Relaxed structures from a DFT study of BuNH2 adsorbed on amorphous SiO2 with 4.1 OH per nm²

They can include metastable forms and reference structures, such as a clean host or a free molecule. Learned potentials proposed many of the starting structures, and made any amorphous part.

A slab (C4H23NO60Si29), relaxed in r2SCAN+rVV10 with the first 34 atoms held:
117
Lattice="12.0481 0 0 -0.1842 12.0409 0 0 0 32" pbc="T T F"
H 6.495 8.504 5
H 1.397 2.37 5.221
H 5.891 4.253 5.189
H 11.44 11.547 5.236
O 0.269 11.591 5.618
O 0.771 2.226 5.933
O 8.161 3.645 6.092
H 10.633 4.226 6.212
Si 6.606 3.958 6.436
Si 6.571 8.685 6.449
Si 0.771 0.764 6.654
O 7.192 10.182 6.744
H 2.94 4.14 6.884
Si 9.444 3.98 7.027
O 5.941 2.668 7.147
O 7.549 7.546 7.092
O 5.076 8.57 7.086
O 2.237 0.405 7.21
O 6.488 5.182 7.481
O 9.145 0.083 7.704
O 11.695 0.874 7.784
O 9.067 5.368 7.81
O 3.884 10.753 7.875
O 9.703 2.679 7.951
Si 7.654 6.183 7.968
Si 7.948 10.878 8
Si 3.326 0.06 8.346
Si 10.2 1.178 8.301
Si 4.285 9.267 8.312
O 8.806 9.659 8.647
O 2.967 8.441 8.835
O 6.863 11.426 9.101
O 5.329 9.28 9.562
O 2.308 11.819 9.685
Si 3.025 4.296 8.327
O 3.032 5.891 8.45
O 4.472 1.163 8.661
Si 5.37 2.511 8.668
O 4.389 3.743 8.992
O 1.813 3.592 9.15
O 7.32 6.414 9.537
Si 2.859 7.016 9.566
O 6.539 2.617 9.8
O 10.358 1.095 9.903
Si 9.194 9.464 10.213
O 1.414 6.767 10.258
O 11.733 3.275 10.55
O 10.682 9.988 10.488
O 4.138 7.028 10.575
Si 1.3 3.311 10.659
O 9 7.953 10.708
Si 7.109 11.49 10.704
O 9.05 3.176 10.788
Si 10.459 2.36 10.919
Si 4.966 8.399 10.912
O 7.983 0.857 11.024
Si 7.615 2.428 11.002
Si 7.658 7.073 10.97
Si 2.006 0.276 11.141
O 8.174 10.353 11.105
O 1.944 1.915 11.228
O 0.327 11.784 11.369
O 6.411 7.994 11.491
O 1.691 4.566 11.645
Si 1.173 6.125 11.732
O 5.867 11.345 11.73
Si 11.429 10.56 11.799
O 3.977 9.26 11.851
O 7.943 6.044 12.173
O 11.715 6.161 12.318
O 2.756 11.618 12.271
O 10.746 1.819 12.412
O 0.242 9.316 12.354
O 7.116 2.747 12.505
O 1.976 7.174 12.693
O 10.351 11.202 12.859
Si 3.368 10.271 12.959
H 5.554 4.71 13.151
Si 10.282 0.673 13.446
H 3.322 3.647 13.445
H 4.323 5.949 13.419
Si 1.171 8.44 13.364
H 7.983 10.362 13.405
Si 5.948 11.291 13.383
Si 8.279 6.457 13.73
O 9.725 7.215 13.716
O 8.736 0.94 13.79
H 1.279 3.347 13.776
Si 11.2 6.567 13.844
Si 7.377 1.863 13.871
C 4.841 5.102 13.877
O 2.284 9.487 13.882
O 7.132 10.274 13.852
O 4.566 10.69 13.94
O 6.22 0.74 13.97
H 7.058 8.322 14.156
C 3.853 4.034 14.322
O 7.15 7.387 14.389
O 0.159 7.743 14.415
O 8.44 5.104 14.62
N 0.799 3.413 14.67
H 11.9 4.472 14.696
H 5.402 5.489 14.73
O 11.23 0.879 14.756
H 0.275 2.547 14.783
H 4.392 3.184 14.756
O 11.139 5.272 14.777
H 9.385 4.957 14.858
H 7.629 3.718 15.043
H 2.385 5.484 14.978
O 7.322 2.792 15.162
C 2.866 4.572 15.356
H 11.126 0.275 15.494
C 1.792 3.575 15.756
H 2.253 2.613 16.005
H 3.42 4.87 16.25
H 1.25 3.925 16.637

A slab (C4H23NO60Si29), relaxed in r2SCAN+rVV10 with the first 34 atoms held:
117
Lattice="12.0481 0 0 -0.1842 12.0409 0 0 0 32" pbc="T T F"
H 6.495 8.504 5
H 1.397 2.37 5.221
H 5.891 4.253 5.189
H 11.44 11.547 5.236
O 0.269 11.591 5.618
O 0.771 2.226 5.933
O 8.161 3.645 6.092
H 10.633 4.226 6.212
Si 6.606 3.958 6.436
Si 6.571 8.685 6.449
Si 0.771 0.764 6.654
O 7.192 10.182 6.744
H 2.94 4.14 6.884
Si 9.444 3.98 7.027
O 5.941 2.668 7.147
O 7.549 7.546 7.092
O 5.076 8.57 7.086
O 2.237 0.405 7.21
O 6.488 5.182 7.481
O 9.145 0.083 7.704
O 11.695 0.874 7.784
O 9.067 5.368 7.81
O 3.884 10.753 7.875
O 9.703 2.679 7.951
Si 7.654 6.183 7.968
Si 7.948 10.878 8
Si 3.326 0.06 8.346
Si 10.2 1.178 8.301
Si 4.285 9.267 8.312
O 8.806 9.659 8.647
O 2.967 8.441 8.835
O 6.863 11.426 9.101
O 5.329 9.28 9.562
O 2.308 11.819 9.685
Si 3.025 4.296 8.326
O 3.028 5.891 8.453
O 4.472 1.164 8.661
Si 5.371 2.512 8.671
O 4.389 3.744 8.992
O 1.812 3.588 9.142
O 7.315 6.416 9.534
Si 2.855 7.017 9.567
O 6.533 2.619 9.812
O 10.353 1.094 9.902
Si 9.191 9.464 10.215
O 1.406 6.773 10.255
O 11.727 3.276 10.537
O 10.679 9.986 10.493
Si 1.294 3.31 10.649
O 4.132 7.029 10.578
O 8.995 7.951 10.71
Si 7.107 11.489 10.706
O 9.046 3.175 10.789
Si 10.455 2.36 10.915
Si 4.961 8.4 10.912
O 7.975 0.857 11.03
Si 7.611 2.428 11.014
Si 7.652 7.072 10.967
Si 2.003 0.277 11.139
O 8.173 10.354 11.105
O 1.936 1.916 11.223
O 0.326 11.78 11.359
O 6.406 7.993 11.492
O 1.682 4.567 11.635
Si 1.162 6.123 11.726
O 5.864 11.337 11.731
O 3.971 9.261 11.849
Si 11.429 10.56 11.8
O 7.932 6.032 12.163
O 11.705 6.151 12.319
O 0.24 9.311 12.35
O 2.749 11.619 12.273
O 10.755 1.825 12.406
O 7.129 2.743 12.526
O 1.966 7.169 12.692
O 10.37 11.208 12.871
Si 3.361 10.271 12.959
H 3.317 3.44 13.385
Si 1.163 8.436 13.362
H 7.985 10.358 13.444
Si 5.947 11.279 13.384
Si 10.315 0.684 13.458
H 0.981 3.192 13.684
Si 8.258 6.436 13.723
O 9.702 7.201 13.718
O 8.761 0.926 13.795
Si 11.182 6.564 13.839
Si 7.402 1.844 13.882
O 2.278 9.482 13.881
O 7.119 10.25 13.854
O 4.559 10.69 13.939
O 6.24 0.725 13.972
H 5.479 4.305 14.021
H 4.341 5.634 14.004
H 7.018 8.288 14.144
C 3.456 3.721 14.434
O 7.112 7.352 14.375
O 0.145 7.735 14.408
C 4.612 4.718 14.543
H 2.027 5.313 14.525
N 0.935 3.54 14.637
O 8.418 5.085 14.613
H 11.849 4.496 14.738
O 11.274 0.909 14.751
O 11.106 5.269 14.779
H 9.362 4.937 14.853
H 3.701 2.802 14.98
C 2.152 4.311 14.952
H 7.633 3.687 15.077
H 0.834 2.719 15.224
O 7.358 2.751 15.19
H 11.169 0.309 15.492
H 2.177 4.447 16.034
C 4.991 5.054 15.98
H 5.845 5.73 16.008
H 5.255 4.147 16.529
H 4.172 5.546 16.51

A slab (C4H23NO60Si29), relaxed in r2SCAN+rVV10 with the first 34 atoms held:
117
Lattice="12.0481 0 0 -0.1842 12.0409 0 0 0 32" pbc="T T F"
H 6.495 8.504 5
H 1.397 2.37 5.221
H 5.891 4.253 5.189
H 11.44 11.547 5.236
O 0.269 11.591 5.618
O 0.771 2.226 5.933
O 8.161 3.645 6.092
H 10.633 4.226 6.212
Si 6.606 3.958 6.436
Si 6.571 8.685 6.449
Si 0.771 0.764 6.654
O 7.192 10.182 6.744
H 2.94 4.14 6.884
Si 9.444 3.98 7.027
O 5.941 2.668 7.147
O 7.549 7.546 7.092
O 5.076 8.57 7.086
O 2.237 0.405 7.21
O 6.488 5.182 7.481
O 9.145 0.083 7.704
O 11.695 0.874 7.784
O 9.067 5.368 7.81
O 3.884 10.753 7.875
O 9.703 2.679 7.951
Si 7.654 6.183 7.968
Si 7.948 10.878 8
Si 3.326 0.06 8.346
Si 10.2 1.178 8.301
Si 4.285 9.267 8.312
O 8.806 9.659 8.647
O 2.967 8.441 8.835
O 6.863 11.426 9.101
O 5.329 9.28 9.562
O 2.308 11.819 9.685
Si 3.019 4.293 8.326
O 3.028 5.89 8.452
O 4.47 1.163 8.659
Si 5.368 2.511 8.666
O 4.382 3.741 8.993
O 1.801 3.601 9.145
O 7.32 6.412 9.537
Si 2.851 7.018 9.561
O 6.537 2.624 9.792
O 10.349 1.098 9.904
O 1.395 6.781 10.246
Si 9.199 9.469 10.213
O 11.724 3.285 10.545
O 10.686 9.993 10.5
O 4.122 7.027 10.584
Si 1.291 3.311 10.655
O 9.009 7.95 10.703
Si 7.104 11.472 10.719
O 9.038 3.171 10.794
Si 10.452 2.361 10.923
Si 4.961 8.401 10.906
O 7.942 0.856 11.05
Si 7.598 2.429 11.007
Si 7.663 7.08 10.964
Si 2.002 0.283 11.136
O 8.18 10.347 11.09
O 1.946 1.92 11.205
O 0.331 11.785 11.362
O 6.399 7.976 11.484
O 1.696 4.579 11.63
Si 1.17 6.126 11.713
Si 11.401 10.597 11.816
O 5.877 11.273 11.756
O 3.964 9.245 11.855
O 7.957 6.049 12.172
O 11.717 6.137 12.336
O 2.757 11.626 12.265
O 10.755 1.841 12.413
O 0.199 9.337 12.392
O 7.074 2.785 12.495
O 1.959 7.194 12.673
Si 3.376 10.287 12.95
O 10.353 11.261 12.867
H 4.74 5.269 12.969
H 3.618 3.055 13.138
Si 1.159 8.465 13.355
Si 5.981 11.258 13.42
Si 10.273 0.72 13.477
Si 8.257 6.497 13.722
O 8.739 1.063 13.813
Si 11.216 6.583 13.836
O 9.734 7.183 13.778
H 3.982 7.285 13.823
O 6.211 0.738 13.935
Si 7.335 1.888 13.856
O 2.293 9.483 13.875
O 4.562 10.679 13.944
H 1.281 2.922 13.985
H 7.217 9.434 14.004
O 7.215 10.409 13.978
C 4.669 5.372 14.056
C 3.428 3.164 14.211
H 2.542 5.13 14.172
H 6.18 7.322 14.243
H 2.121 1.426 14.349
O 7.193 7.567 14.255
N 4.701 6.815 14.366
O 0.184 7.723 14.424
H 5.567 4.911 14.478
C 2.108 2.495 14.564
C 3.438 4.644 14.575
H 4.253 2.659 14.722
O 8.341 5.15 14.65
O 11.211 0.939 14.783
H 11.829 4.609 14.802
O 11.139 5.279 14.815
H 9.248 4.941 14.927
H 7.515 3.733 15.047
O 7.181 2.82 15.149
H 4.46 6.964 15.342
H 11.028 0.41 15.561
H 1.873 2.611 15.626
H 3.387 4.754 15.666
